Relaxed structures from a DFT study of the intrinsic stacking fault on (111) in Si (Fd-3m)

They can include metastable forms and reference structures, such as a clean host or a free molecule. Learned potentials proposed many of the starting structures, and made any amorphous part.

The alloy (Si144), relaxed in r2SCAN:
144
Lattice="11.5496 -6.6682 0 0 13.3363 0 -1.9249 1.1114 18.8997" pbc="T T T"
Si 7.7 -4.445 0.397
Si 1.925 -1.111 0.397
Si 5.775 -1.111 0.397
Si 9.625 -1.111 0.397
Si 0 2.223 0.397
Si 3.85 2.223 0.397
Si 7.7 2.223 0.397
Si 1.925 5.557 0.397
Si 5.775 5.557 0.397
Si 9.625 5.557 0.397
Si 0 8.891 0.397
Si 3.85 8.891 0.397
Si 7.7 -4.446 2.771
Si 1.925 -1.111 2.771
Si 5.775 -1.111 2.771
Si 9.624 -1.111 2.771
Si 0 2.223 2.771
Si 3.85 2.223 2.771
Si 7.7 2.223 2.771
Si 1.925 5.557 2.771
Si 5.775 5.557 2.771
Si 9.624 5.557 2.771
Si 0 8.891 2.771
Si 3.85 8.891 2.771
Si 5.774 -3.334 3.56
Si 9.624 -3.334 3.56
Si 0 0 3.56
Si 3.849 0 3.56
Si 7.699 0 3.56
Si 1.925 3.334 3.56
Si 5.774 3.334 3.56
Si 9.624 3.334 3.56
Si 0 6.668 3.56
Si 3.849 6.668 3.56
Si 7.699 6.668 3.56
Si 1.925 10.002 3.56
Si 5.775 -3.334 5.916
Si 9.625 -3.334 5.916
Si 0 0 5.916
Si 3.85 0 5.916
Si 7.7 0 5.916
Si 1.925 3.334 5.916
Si 5.775 3.334 5.916
Si 9.625 3.334 5.916
Si 0 6.668 5.916
Si 3.85 6.668 5.916
Si 7.7 6.668 5.916
Si 1.925 10.002 5.916
Si 9.625 -5.557 6.701
Si 3.85 -2.223 6.701
Si 7.7 -2.223 6.701
Si 1.925 1.111 6.701
Si 5.775 1.111 6.701
Si 9.625 1.111 6.701
Si 0.001 4.445 6.701
Si 3.85 4.445 6.701
Si 7.7 4.445 6.701
Si 1.925 7.779 6.701
Si 5.775 7.779 6.701
Si 0.001 11.113 6.701
Si 9.625 -5.557 9.058
Si 3.85 -2.223 9.058
Si 7.7 -2.223 9.058
Si 1.925 1.111 9.058
Si 5.775 1.111 9.058
Si 9.625 1.111 9.058
Si 0 4.445 9.058
Si 3.85 4.445 9.058
Si 7.7 4.445 9.058
Si 1.925 7.779 9.058
Si 5.775 7.779 9.058
Si 0 11.113 9.058
Si 7.699 -4.445 9.843
Si 1.925 -1.111 9.843
Si 5.774 -1.111 9.843
Si 9.624 -1.111 9.843
Si 0 2.223 9.843
Si 3.849 2.223 9.843
Si 7.699 2.223 9.843
Si 1.925 5.557 9.843
Si 5.774 5.557 9.843
Si 9.624 5.557 9.843
Si 0 8.891 9.843
Si 3.849 8.891 9.843
Si 7.699 -4.445 12.199
Si 1.924 -1.111 12.199
Si 5.774 -1.111 12.199
Si 9.624 -1.111 12.199
Si -0.001 2.223 12.199
Si 3.849 2.223 12.199
Si 7.699 2.223 12.199
Si 1.924 5.557 12.199
Si 5.774 5.557 12.199
Si 9.624 5.557 12.199
Si -0.001 8.891 12.199
Si 3.849 8.891 12.199
Si 5.775 -3.334 12.984
Si 9.624 -3.334 12.984
Si 0 0 12.984
Si 3.85 0 12.984
Si 7.699 0 12.984
Si 1.925 3.334 12.984
Si 5.775 3.334 12.984
Si 9.624 3.334 12.984
Si 0 6.668 12.984
Si 3.85 6.668 12.984
Si 7.699 6.668 12.984
Si 1.925 10.002 12.984
Si 5.775 -3.334 15.34
Si 9.625 -3.334 15.34
Si 0 0 15.34
Si 3.85 0 15.34
Si 7.7 0 15.34
Si 1.925 3.334 15.34
Si 5.775 3.334 15.34
Si 9.625 3.334 15.34
Si 0 6.668 15.34
Si 3.85 6.668 15.34
Si 7.7 6.668 15.34
Si 1.925 10.002 15.34
Si 9.625 -5.557 16.129
Si 3.85 -2.223 16.129
Si 7.7 -2.223 16.129
Si 1.925 1.111 16.129
Si 5.775 1.111 16.129
Si 9.625 1.111 16.129
Si 0 4.446 16.129
Si 3.85 4.446 16.129
Si 7.7 4.446 16.129
Si 1.925 7.78 16.129
Si 5.775 7.78 16.129
Si 0 11.114 16.129
Si 9.625 -5.557 18.504
Si 3.85 -2.223 18.504
Si 7.7 -2.223 18.504
Si 1.925 1.111 18.504
Si 5.775 1.111 18.504
Si 9.625 1.111 18.504
Si 0 4.445 18.504
Si 3.85 4.445 18.504
Si 7.7 4.445 18.504
Si 1.925 7.779 18.504
Si 5.775 7.779 18.504
Si 0 11.114 18.504
